Relaxed structures from a DFT study of Ga on Ti's site at the stacking fault on (001) in TiSi2 (Fddd)

They can include metastable forms and reference structures, such as a clean host or a free molecule. Learned potentials proposed many of the starting structures, and made any amorphous part.

A guest at one site (GaSi72Ti35), relaxed in r2SCAN:
108
Lattice="7.1151 4.1322 0 -7.1573 4.1322 0 -1.1788 -2.0661 25.6527" pbc="T T T"
Si 1.16 0.673 1.024
Ti -1.2 2.066 1.027
Ti 3.559 2.066 1.027
Si -3.562 3.458 1.024
Si 1.197 3.457 1.024
Si 5.954 3.457 1.025
Si -1.24 4.806 1.025
Si 3.517 4.807 1.024
Ti 1.158 6.199 1.024
Si 0.017 1.389 3.153
Si -2.418 2.74 3.155
Si 2.34 2.74 3.154
Ti -4.78 4.131 3.152
Ti -0.022 4.131 3.152
Ti 4.735 4.131 3.15
Si -2.383 5.523 3.155
Si 2.375 5.523 3.154
Si -0.059 6.872 3.154
Ti 0.002 -0.001 5.283
Si -2.358 1.389 5.278
Si 2.398 1.389 5.278
Si -4.795 2.74 5.279
Si -0.039 2.74 5.278
Si 4.717 2.739 5.278
Ti -2.398 4.132 5.283
Ti 2.359 4.133 5.282
Si -0.005 5.521 5.278
Si -1.231 0.67 7.414
Ti -3.576 2.064 7.398
Ti 1.178 2.064 7.394
Si -5.925 3.452 7.412
Si -1.168 3.456 7.408
Si 3.59 3.459 7.413
Si -3.63 4.808 7.409
Si 1.129 4.811 7.413
Ti -1.223 6.196 7.399
Si 1.163 0.681 9.522
Si -3.561 3.441 9.549
Si 1.202 3.448 9.522
Si 5.972 3.448 9.55
Si 3.506 4.812 9.55
Ti -1.204 2.073 9.551
Ti 3.57 2.06 9.552
Si -1.233 4.818 9.551
Ti 1.162 6.198 9.578
Si -0.004 1.274 11.621
Si 2.366 2.856 11.621
Si -2.421 2.791 11.691
Ti -4.786 4.137 11.681
Ti -0.008 4.123 11.682
Ti 4.739 4.13 11.689
Si -2.373 5.472 11.691
Si 2.371 5.454 11.71
Si -0.05 6.94 11.709
Si -1.264 3.483 13.836
Si -3.539 4.788 13.834
Si -1.296 0.667 13.874
Ti -3.58 2.064 13.88
Ga 1.177 2.068 13.85
Si -5.935 3.289 13.862
Si 3.649 3.467 13.874
Si 1.134 4.976 13.859
Ti -1.221 6.206 13.88
Ti -0.001 0.024 15.993
Si -2.346 1.378 16.01
Si -4.813 2.768 16.018
Si 4.699 2.759 16.01
Ti -2.404 4.134 15.997
Ti 2.352 4.11 15.993
Si 0.01 5.502 16.017
Si 2.453 1.394 16.076
Si -0.1 2.745 16.076
Si -4.722 1.382 18.149
Si -7.196 2.753 18.149
Ti -2.379 0.001 18.156
Si 0.046 1.398 18.175
Si -2.428 2.744 18.166
Si 2.31 2.737 18.176
Ti -4.777 4.127 18.181
Ti -0.021 4.142 18.182
Si -2.374 5.526 18.165
Si -1.164 -0.673 20.291
Si -3.595 0.675 20.291
Si 1.163 0.675 20.303
Ti -5.959 2.065 20.277
Ti -1.205 2.066 20.298
Ti 3.559 2.065 20.299
Si -3.556 3.461 20.301
Si 1.193 3.459 20.304
Si -1.245 4.807 20.302
Si -1.216 0.676 22.42
Ti -3.576 2.065 22.424
Ti 1.18 2.067 22.428
Si -5.942 3.454 22.417
Si -1.181 3.459 22.424
Si 3.572 3.458 22.421
Si -3.62 4.806 22.425
Si 1.14 4.811 22.418
Ti -1.224 6.201 22.424
Ti -0.002 -0.002 24.547
Ti 2.356 4.132 24.547
Si -0.005 5.524 24.55
Si -2.359 1.392 24.552
Si 2.396 1.39 24.552
Si -4.796 2.741 24.551
Si -0.04 2.74 24.552
Si 4.717 2.741 24.551
Ti -2.401 4.131 24.551

A guest at one site (GaSi72Ti35), relaxed in r2SCAN:
108
Lattice="7.1151 4.1322 0 -7.1573 4.1322 0 -1.1788 -2.0661 25.6527" pbc="T T T"
Si 1.162 0.675 1.027
Ti -1.2 2.066 1.027
Ti 3.559 2.067 1.027
Si -3.562 3.455 1.026
Si 1.196 3.456 1.027
Si 5.955 3.457 1.027
Si -1.237 4.807 1.026
Si 3.517 4.806 1.026
Ti 1.159 6.198 1.03
Si 0.016 1.39 3.154
Si -2.415 2.741 3.155
Si 2.342 2.74 3.155
Ti -4.779 4.13 3.152
Ti -0.022 4.131 3.151
Ti 4.735 4.129 3.152
Si -2.382 5.522 3.155
Si 2.374 5.522 3.155
Si -0.059 6.871 3.155
Ti 0.002 0 5.278
Si -2.359 1.387 5.277
Si 2.397 1.387 5.279
Si -4.795 2.74 5.277
Si -0.04 2.74 5.278
Si 4.719 2.74 5.279
Ti -2.399 4.132 5.282
Ti 2.359 4.131 5.282
Si -0.002 5.519 5.278
Si -1.228 0.673 7.406
Ti -3.578 2.063 7.393
Ti 1.178 2.064 7.395
Si -5.926 3.456 7.406
Si -1.169 3.456 7.409
Si 3.591 3.455 7.415
Si -3.632 4.805 7.416
Si 1.129 4.805 7.409
Ti -1.221 6.194 7.394
Si 1.155 0.683 9.536
Ti -1.198 2.069 9.55
Si -3.544 3.436 9.54
Si 5.963 3.443 9.536
Si 3.504 4.821 9.539
Ti 3.56 2.065 9.574
Si 1.207 3.441 9.552
Si -1.245 4.818 9.552
Ti 1.16 6.193 9.55
Si 0.025 1.311 11.674
Si -2.412 2.796 11.69
Si 2.329 2.796 11.71
Ti -4.768 4.135 11.664
Ti -0.019 4.13 11.692
Ti 4.729 4.124 11.662
Si -2.369 5.468 11.71
Si 2.372 5.466 11.692
Si -0.064 6.952 11.673
Si -1.236 0.8 13.768
Si -5.927 3.338 13.773
Si -3.628 4.863 13.849
Ti -3.58 2.071 13.89
Ti 1.156 2.053 13.885
Si -1.185 3.405 13.86
Si 3.584 3.405 13.852
Si 1.139 4.863 13.858
Ti -1.201 6.216 13.885
Ga -0.007 0.001 15.952
Si -2.452 1.417 16.041
Si 2.502 1.426 16.006
Si -4.714 2.725 16.04
Si 4.608 2.709 16.007
Si -0.041 2.857 15.998
Ti -2.4 4.139 16.005
Ti 2.353 4.129 16.004
Si -0.003 5.414 15.997
Ti -2.359 -0.005 18.169
Si -4.729 1.384 18.165
Si 0.057 1.421 18.213
Si -7.217 2.716 18.215
Si 2.307 2.724 18.152
Si -2.427 2.753 18.165
Ti -4.794 4.143 18.171
Ti -0.02 4.136 18.168
Si -2.349 5.545 18.152
Si -1.15 -0.668 20.317
Si -3.589 0.67 20.293
Si 1.151 0.671 20.315
Ti -5.95 2.067 20.296
Ti -1.209 2.068 20.298
Ti 3.556 2.066 20.276
Si -3.566 3.467 20.294
Si 1.195 3.456 20.304
Si -1.238 4.814 20.304
Si -1.222 0.68 22.433
Ti -3.577 2.068 22.417
Ti 1.18 2.071 22.434
Si -5.937 3.453 22.433
Si -1.177 3.459 22.43
Si 3.576 3.455 22.42
Si -3.618 4.81 22.42
Si 1.133 4.807 22.429
Ti -1.221 6.196 22.435
Ti -0.002 -0.001 24.554
Si -2.366 1.393 24.553
Si 2.395 1.39 24.555
Si -4.793 2.739 24.553
Si -0.042 2.74 24.558
Si 4.719 2.741 24.555
Ti -2.401 4.133 24.552
Ti 2.356 4.129 24.552
Si -0.001 5.525 24.559

A guest at one site (GaSi72Ti35), relaxed in r2SCAN:
108
Lattice="7.1151 4.1322 0 -7.1573 4.1322 0 -1.1788 -2.0661 25.6527" pbc="T T T"
Si 1.161 0.674 1.03
Ti -1.198 2.065 1.032
Ti 3.557 2.066 1.035
Si -3.562 3.452 1.028
Si 1.198 3.456 1.033
Si 5.952 3.455 1.03
Si -1.243 4.805 1.033
Si 3.516 4.809 1.028
Ti 1.155 6.198 1.032
Si 0.016 1.39 3.16
Si -2.414 2.74 3.16
Si 2.341 2.74 3.161
Ti -4.781 4.129 3.156
Ti -0.023 4.13 3.157
Ti 4.735 4.13 3.155
Si -2.386 5.521 3.161
Si 2.371 5.521 3.159
Si -0.06 6.871 3.161
Ti 0.001 -0.001 5.286
Si -2.361 1.387 5.284
Si 2.397 1.387 5.284
Si -4.797 2.739 5.284
Si -0.039 2.741 5.285
Si 4.718 2.741 5.285
Ti -2.399 4.131 5.287
Ti 2.359 4.132 5.287
Si -0.003 5.519 5.285
Si -1.23 0.672 7.417
Ti -3.579 2.064 7.4
Ti 1.178 2.063 7.401
Si -5.925 3.455 7.417
Si -1.169 3.455 7.417
Si 3.589 3.456 7.419
Si -3.63 4.804 7.419
Si 1.128 4.804 7.419
Ti -1.222 6.195 7.401
Si 1.154 0.687 9.553
Ti -1.196 2.064 9.566
Ti 3.561 2.065 9.565
Si -3.549 3.439 9.552
Si 1.208 3.437 9.552
Si 5.966 3.44 9.552
Si -1.247 4.818 9.552
Si 3.512 4.822 9.552
Ti 1.16 6.196 9.566
Si 0.021 1.333 11.699
Si -2.415 2.8 11.697
Si 2.347 2.804 11.702
Ti -4.776 4.131 11.676
Ti -0.018 4.128 11.681
Ti 4.738 4.135 11.68
Si -2.376 5.466 11.702
Si 2.374 5.461 11.703
Si -0.06 6.93 11.702
Si -5.951 3.401 13.827
Si -3.606 4.87 13.825
Si -1.201 0.728 13.85
Ti -3.565 2.063 13.865
Ti 1.166 2.078 13.865
Si -1.201 3.409 13.852
Si 3.569 3.388 13.852
Si 1.146 4.881 13.851
Ti -1.221 6.203 13.892
Si 2.449 1.449 15.923
Si -4.848 2.691 15.926
Ti 0.022 0 16.003
Si -2.345 1.358 15.989
Si -0.055 2.783 15.99
Si 4.702 2.752 16.011
Ti -2.424 4.137 16.003
Ti 2.356 4.134 16.014
Si 0.014 5.521 16.01
Si -0.056 1.443 18.122
Si -7.28 2.69 18.146
Si -2.343 2.696 18.121
Ga -4.777 4.14 18.106
Si -2.277 5.581 18.145
Ti -2.374 -0.002 18.167
Si -4.727 1.291 18.185
Si 2.328 2.848 18.185
Ti -0.023 4.142 18.167
Si -1.131 -0.666 20.285
Si -3.581 0.671 20.305
Si 1.114 0.666 20.335
Ti 3.55 2.041 20.276
Ti -5.954 2.09 20.278
Ti -1.202 2.066 20.279
Si -3.516 3.467 20.334
Si 1.179 3.464 20.305
Si -1.271 4.801 20.283
Si -1.221 0.674 22.429
Ti -3.581 2.061 22.427
Ti 1.182 2.074 22.427
Si 3.578 3.443 22.419
Si -5.922 3.466 22.438
Si -1.182 3.458 22.429
Si -3.638 4.799 22.437
Si 1.134 4.822 22.42
Ti -1.221 6.199 22.408
Ti 2.355 4.13 24.541
Ti -0.006 -0.002 24.558
Si -2.357 1.396 24.56
Si 2.395 1.396 24.564
Si -4.796 2.734 24.563
Si -0.045 2.734 24.56
Si 4.72 2.736 24.553
Ti -2.399 4.13 24.558
Si -0.007 5.526 24.553

A guest at one site (GaSi72Ti35), relaxed in r2SCAN:
108
Lattice="7.1151 4.1322 0 -7.1573 4.1322 0 -1.1788 -2.0661 25.6527" pbc="T T T"
Si 1.154 0.688 1.031
Ti -1.2 2.065 1.018
Ti 3.555 2.057 1.041
Si -3.555 3.441 1.031
Si 5.955 3.456 1.04
Si -1.242 4.806 1.04
Ti 1.162 6.207 1.041
Si 1.214 3.462 1.052
Si 3.503 4.798 1.051
Si 0.012 1.392 3.163
Si -2.414 2.735 3.163
Si 2.343 2.734 3.176
Ti -4.781 4.129 3.151
Ti -0.026 4.13 3.169
Ti 4.738 4.128 3.169
Si -2.379 5.527 3.173
Si 2.372 5.526 3.176
Si -0.064 6.866 3.172
Ti -0.001 0 5.294
Si -2.362 1.384 5.292
Si 2.397 1.382 5.289
Si -4.797 2.744 5.289
Si -0.038 2.74 5.291
Si 4.715 2.739 5.295
Ti -2.397 4.13 5.294
Ti 2.359 4.131 5.297
Si -0.002 5.518 5.295
Si -1.231 0.67 7.424
Ti -3.579 2.063 7.404
Ti 1.178 2.062 7.404
Si -5.928 3.455 7.423
Si -1.168 3.455 7.423
Si 3.588 3.454 7.424
Si -3.627 4.805 7.423
Si 1.128 4.804 7.425
Ti -1.222 6.194 7.408
Si 1.152 0.687 9.556
Ti -1.198 2.063 9.568
Ti 3.561 2.063 9.568
Si -3.552 3.436 9.557
Si 1.207 3.435 9.556
Si 5.966 3.437 9.557
Si -1.245 4.821 9.557
Si 3.512 4.822 9.558
Ti 1.159 6.197 9.567
Si 0.018 1.329 11.704
Si -2.416 2.797 11.703
Si 2.344 2.8 11.703
Ti -4.777 4.131 11.679
Ti -0.019 4.128 11.679
Ti 4.738 4.13 11.68
Si -2.381 5.465 11.705
Si 2.375 5.463 11.704
Si -0.055 6.933 11.703
Si -1.218 0.741 13.849
Si -5.942 3.4 13.848
Si 3.572 3.395 13.85
Si 1.139 4.87 13.846
Ti -3.58 2.067 13.876
Ti 1.177 2.07 13.872
Si -1.19 3.398 13.853
Si -3.613 4.87 13.851
Ti -1.222 6.205 13.876
Ti -0.005 -0.002 15.981
Si -2.35 1.374 16.002
Si 2.407 1.372 15.99
Si -4.815 2.761 15.995
Si -0.052 2.77 15.99
Si 4.705 2.767 16.003
Ti -2.402 4.136 16.001
Ti 2.359 4.14 15.981
Si 0.014 5.514 15.995
Si -4.728 1.397 18.13
Si 0.046 1.405 18.118
Si -7.187 2.742 18.131
Si -2.422 2.731 18.14
Si 2.312 2.735 18.117
Si -2.38 5.541 18.14
Ti -2.377 0.005 18.172
Ti -4.767 4.137 18.152
Ti -0.031 4.137 18.152
Si 1.119 0.634 20.219
Si 1.238 3.504 20.217
Si -1.14 -0.655 20.283
Si -3.616 0.662 20.284
Ti -5.958 2.067 20.288
Ti -1.177 2.062 20.282
Ti 3.53 2.073 20.283
Si -3.556 3.445 20.267
Si -1.244 4.828 20.266
Si -1.311 0.623 22.414
Ti -3.575 2.065 22.417
Ga 1.182 2.07 22.412
Si -5.939 3.365 22.442
Si -1.262 3.506 22.385
Si 3.669 3.514 22.414
Si -3.535 4.762 22.385
Si 1.14 4.903 22.442
Ti -1.222 6.204 22.418
Ti 0.005 0.023 24.544
Si -2.336 1.399 24.548
Si 4.692 2.733 24.546
Ti -2.402 4.13 24.539
Ti 2.348 4.106 24.544
Si 2.45 1.401 24.612
Si -4.786 2.733 24.565
Si -0.093 2.729 24.612
Si -0.014 5.53 24.565

A guest at one site (GaSi72Ti35), relaxed in r2SCAN:
108
Lattice="7.1151 4.1322 0 -7.1573 4.1322 0 -1.1788 -2.0661 25.6527" pbc="T T T"
Ti -1.175 2.061 1.026
Ti 3.536 2.073 1.027
Si -3.558 3.444 1.041
Si 5.974 3.475 1.023
Si -1.241 4.818 1.041
Si 3.498 4.789 1.023
Ti 1.158 6.2 1.021
Si 1.124 0.635 1.09
Si 1.232 3.497 1.088
Ti 4.733 4.129 3.145
Si 0.028 1.399 3.186
Si -2.407 2.728 3.164
Si 2.328 2.729 3.185
Ti -4.771 4.128 3.168
Ti -0.032 4.132 3.168
Si -2.393 5.533 3.164
Si 2.374 5.524 3.174
Si -0.06 6.871 3.174
Ti 0 -0.004 5.304
Si -2.358 1.38 5.29
Si 2.4 1.381 5.304
Si -4.805 2.738 5.3
Si -0.044 2.744 5.304
Si 4.715 2.744 5.291
Ti -2.399 4.131 5.286
Ti 2.359 4.135 5.304
Si 0.003 5.52 5.3
Si -1.229 0.671 7.429
Ti -3.58 2.06 7.409
Ti 1.177 2.062 7.413
Si -5.926 3.456 7.433
Si -1.174 3.457 7.426
Si 3.587 3.455 7.428
Si -3.627 4.802 7.427
Si 1.125 4.803 7.433
Ti -1.223 6.196 7.41
Si 1.154 0.688 9.562
Ti -1.198 2.064 9.57
Ti 3.56 2.064 9.571
Si -3.553 3.432 9.561
Si 1.208 3.436 9.562
Si 5.964 3.436 9.561
Si -1.243 4.822 9.561
Si 3.51 4.82 9.562
Ti 1.16 6.195 9.575
Si 0.018 1.33 11.71
Si -2.413 2.798 11.707
Si 2.344 2.801 11.708
Ti -4.777 4.128 11.683
Ti -0.019 4.13 11.683
Ti 4.737 4.13 11.683
Si -2.383 5.464 11.709
Si 2.375 5.46 11.71
Si -0.058 6.932 11.708
Si -1.216 0.738 13.852
Ti -3.58 2.07 13.877
Ti 1.177 2.07 13.881
Si -5.945 3.398 13.854
Si -1.186 3.398 13.855
Si 3.573 3.4 13.855
Si -3.619 4.868 13.853
Si 1.141 4.867 13.854
Ti -1.222 6.2 13.881
Ti -0.002 0.002 15.987
Si -2.351 1.379 15.998
Si 2.402 1.378 16.001
Si -4.807 2.762 15.998
Si -0.051 2.767 16.004
Si 4.711 2.764 16.001
Ti -2.404 4.136 15.99
Ti 2.358 4.134 15.99
Si 0.005 5.505 16.003
Ti -2.381 0.005 18.148
Si -4.722 1.401 18.131
Si 0.029 1.4 18.126
Si -7.187 2.737 18.126
Si -2.435 2.737 18.131
Si 2.331 2.74 18.14
Ti -4.774 4.136 18.148
Si -2.372 5.532 18.14
Ti -0.019 4.136 18.166
Si -1.143 -0.666 20.254
Si -3.597 0.681 20.267
Si 1.143 0.673 20.255
Ti -5.962 2.058 20.266
Ti -1.196 2.075 20.266
Ti 3.558 2.068 20.289
Si 1.205 3.444 20.276
Si -3.558 3.457 20.266
Si -1.245 4.827 20.276
Si -1.27 0.665 22.345
Si -5.885 3.47 22.345
Ti 1.175 2.044 22.417
Ti -3.576 2.069 22.42
Si -1.193 3.467 22.394
Si 3.6 3.467 22.412
Si -3.64 4.801 22.411
Si 1.152 4.802 22.394
Ti -1.212 6.226 22.416
Ga -0.002 -0.001 24.543
Si 2.491 1.445 24.546
Si 4.626 2.689 24.546
Si -0.04 2.835 24.519
Ti -2.402 4.134 24.544
Ti 2.357 4.128 24.543
Si -0.002 5.432 24.518
Si -2.442 1.438 24.574
Si -4.716 2.694 24.573
